Relaxed structures: Fm-3m NdSb(100) on Fm-3m MgO(100)

4 cells of NdSb(100) on 9 of MgO(100), with [01-1] along [011]; the film is strained by −1.7% and −1.7% in the plane and +0.5% along its normal. The learned potential PET-MAD placed the film on the substrate, for up to three pairs of terminations. DFT then relaxed up to 6 Å on each side of the interface, with the rest of the substrate held and the rest of the film rigid, and the same atoms of each slab alone.

The interface (81 Mg, 16 Nd, 81 O and 16 Sb atoms), relaxed in r2SCAN+rVV10:
194
Lattice="8.8772 0 0 0 8.8772 0 0 0 43.2" pbc="T T F"
Mg 2.956 0 6.678
Mg 5.915 0 6.678
Mg 8.875 0 6.678
O 1.477 1.479 6.662
O 4.436 1.479 6.662
O 7.396 1.479 6.662
Mg 2.956 2.959 6.678
Mg 5.915 2.959 6.678
Mg 8.875 2.959 6.678
O 1.477 4.438 6.662
O 4.436 4.438 6.662
O 7.396 4.438 6.662
Mg 2.956 5.918 6.678
Mg 5.915 5.918 6.678
Mg 8.875 5.918 6.678
O 1.477 7.397 6.662
O 4.436 7.397 6.662
O 7.396 7.397 6.662
O 2.956 -0.001 8.785
O 5.915 -0.001 8.785
O 8.874 -0.001 8.785
Mg 1.477 1.479 8.766
Mg 4.436 1.479 8.766
Mg 7.395 1.479 8.766
O 2.956 2.958 8.785
O 5.915 2.958 8.785
O 8.874 2.958 8.785
Mg 1.477 4.439 8.766
Mg 4.436 4.439 8.766
Mg 7.395 4.439 8.766
O 2.956 5.918 8.785
O 5.915 5.918 8.785
O 8.874 5.918 8.785
Mg 1.477 7.397 8.766
Mg 4.436 7.397 8.766
Mg 7.395 7.397 8.766
Mg 2.957 0 10.86
Mg 5.916 0 10.86
Mg 8.875 0 10.86
O 1.478 1.479 10.878
O 4.437 1.479 10.878
O 7.396 1.479 10.878
Mg 2.957 2.959 10.86
Mg 5.916 2.959 10.86
Mg 8.875 2.959 10.86
O 1.478 4.438 10.878
O 4.437 4.438 10.878
O 7.396 4.438 10.878
Mg 2.957 5.918 10.86
Mg 5.916 5.918 10.86
Mg 8.875 5.918 10.86
O 1.478 7.397 10.878
O 4.437 7.397 10.878
O 7.396 7.397 10.878
O 0 0 12.96
O 2.959 0 12.96
O 5.918 0 12.96
Mg 1.48 1.48 12.96
Mg 4.439 1.48 12.96
Mg 7.398 1.48 12.96
O 0 2.959 12.96
O 2.959 2.959 12.96
O 5.918 2.959 12.96
Mg 1.48 4.439 12.96
Mg 4.439 4.439 12.96
Mg 7.398 4.439 12.96
O 0 5.918 12.96
O 2.959 5.918 12.96
O 5.918 5.918 12.96
Mg 1.48 7.398 12.96
Mg 4.439 7.398 12.96
Mg 7.398 7.398 12.96
Mg 0 0 15.053
Mg 2.959 0 15.053
Mg 5.918 0 15.053
O 1.48 1.48 15.053
O 4.439 1.48 15.053
O 7.398 1.48 15.053
Mg 0 2.959 15.053
Mg 2.959 2.959 15.053
Mg 5.918 2.959 15.053
O 1.48 4.439 15.053
O 4.439 4.439 15.053
O 7.398 4.439 15.053
Mg 0 5.918 15.053
Mg 2.959 5.918 15.053
Mg 5.918 5.918 15.053
O 1.48 7.398 15.053
O 4.439 7.398 15.053
O 7.398 7.398 15.053
O 0 0 17.145
O 2.959 0 17.145
O 5.918 0 17.145
Mg 1.48 1.48 17.145
Mg 4.439 1.48 17.145
Mg 7.398 1.48 17.145
O 0 2.959 17.145
O 2.959 2.959 17.145
O 5.918 2.959 17.145
Mg 1.48 4.439 17.145
Mg 4.439 4.439 17.145
Mg 7.398 4.439 17.145
O 0 5.918 17.145
O 2.959 5.918 17.145
O 5.918 5.918 17.145
Mg 1.48 7.398 17.145
Mg 4.439 7.398 17.145
Mg 7.398 7.398 17.145
Mg 2.96 0.009 19.247
Mg 5.92 0.003 19.247
Mg 8.874 0.003 19.247
O 7.397 1.48 19.249
Mg 2.96 2.95 19.249
Mg 5.92 2.957 19.248
Mg 8.874 2.957 19.247
O 1.471 4.429 19.24
O 4.448 4.429 19.241
Mg 2.96 5.917 19.234
Mg 5.927 5.917 19.249
Mg 8.868 5.917 19.247
O 1.471 7.406 19.238
O 4.448 7.406 19.24
O 1.47 1.48 19.252
O 4.45 1.48 19.253
O 7.397 4.428 19.253
O 7.397 7.408 19.252
O 2.961 0.01 21.324
Mg 7.397 1.48 21.327
O 2.962 2.95 21.329
Mg 1.472 4.43 21.323
Mg 4.448 4.43 21.331
O 2.961 5.917 21.27
O 5.927 5.916 21.33
O 8.867 5.917 21.323
Mg 1.472 7.405 21.318
Mg 4.447 7.405 21.325
O 5.941 0.025 21.403
O 8.853 0.024 21.394
Mg 1.472 1.48 21.379
Mg 4.447 1.48 21.385
O 5.942 2.935 21.41
O 8.852 2.936 21.4
Mg 7.397 4.43 21.384
Mg 7.396 7.405 21.379
Mg 2.956 5.921 23.292
Mg 2.955 2.994 23.415
O 1.504 4.466 23.375
O 4.41 4.466 23.391
Mg 0.037 5.921 23.4
Mg 5.884 5.921 23.418
O 1.504 7.373 23.364
O 4.41 7.372 23.38
Mg 2.955 8.84 23.403
O 1.507 1.477 23.492
O 4.406 1.477 23.521
O 7.402 4.47 23.516
O 7.401 7.37 23.495
Mg 0.053 3.008 23.573
Mg 5.87 3.009 23.593
Mg 0.053 8.825 23.557
Mg 5.87 8.824 23.579
O 7.409 1.471 23.978
Nd 7.464 1.433 26.453
Sb 0.82 8.079 26.649
Sb 0.823 3.651 26.662
Sb 5.245 3.655 26.68
Sb 5.247 8.075 26.667
Nd 3.039 1.428 26.773
Nd 7.471 5.862 26.775
Nd 3.034 5.865 26.893
Sb 3.034 1.425 29.904
Sb 7.473 1.426 29.878
Nd 0.797 3.626 29.891
Nd 5.272 3.627 29.895
Sb 7.474 5.865 29.904
Nd 0.796 8.103 29.889
Nd 5.272 8.102 29.892
Sb 3.034 5.865 29.951
Nd 3.035 1.425 33.105
Nd 7.474 1.425 33.105
Sb 0.816 3.646 33.09
Sb 5.254 3.646 33.09
Nd 3.035 5.863 33.105
Nd 7.474 5.863 33.105
Sb 0.816 8.084 33.09
Sb 5.254 8.084 33.09
Nd 0.816 3.651 36.285
Nd 5.254 3.651 36.285
Nd 0.816 8.09 36.285
Nd 5.254 8.09 36.285
Sb 3.033 1.431 36.446
Sb 7.471 1.431 36.446
Sb 3.033 5.87 36.446
Sb 7.471 5.87 36.446

The strained slab of Fm-3m NdSb(100) alone (16 Nd and 16 Sb atoms), relaxed in r2SCAN+rVV10:
32
Lattice="8.8772 0 0 0 8.8772 0 0 0 23.04" pbc="T T F"
Sb 0.82 3.644 6.668
Sb 5.259 3.644 6.668
Sb 0.82 8.083 6.668
Sb 5.259 8.083 6.668
Nd 3.04 1.425 6.852
Nd 7.478 1.425 6.852
Nd 3.04 5.863 6.852
Nd 7.478 5.863 6.852
Nd 0.822 3.638 9.927
Nd 5.26 3.638 9.927
Nd 0.822 8.076 9.927
Nd 5.26 8.076 9.927
Sb 3.041 1.419 9.975
Sb 7.479 1.419 9.975
Sb 3.041 5.857 9.975
Sb 7.479 5.857 9.975
Sb 0.824 3.631 13.145
Sb 5.262 3.631 13.145
Sb 0.824 8.07 13.145
Sb 5.262 8.07 13.145
Nd 3.043 1.41 13.16
Nd 7.482 1.41 13.16
Nd 3.043 5.849 13.16
Nd 7.482 5.849 13.16
Nd 0.824 3.637 16.341
Nd 5.262 3.637 16.341
Nd 0.824 8.076 16.341
Nd 5.262 8.076 16.341
Sb 3.041 1.417 16.501
Sb 7.479 1.417 16.501
Sb 3.041 5.856 16.501
Sb 7.479 5.856 16.501
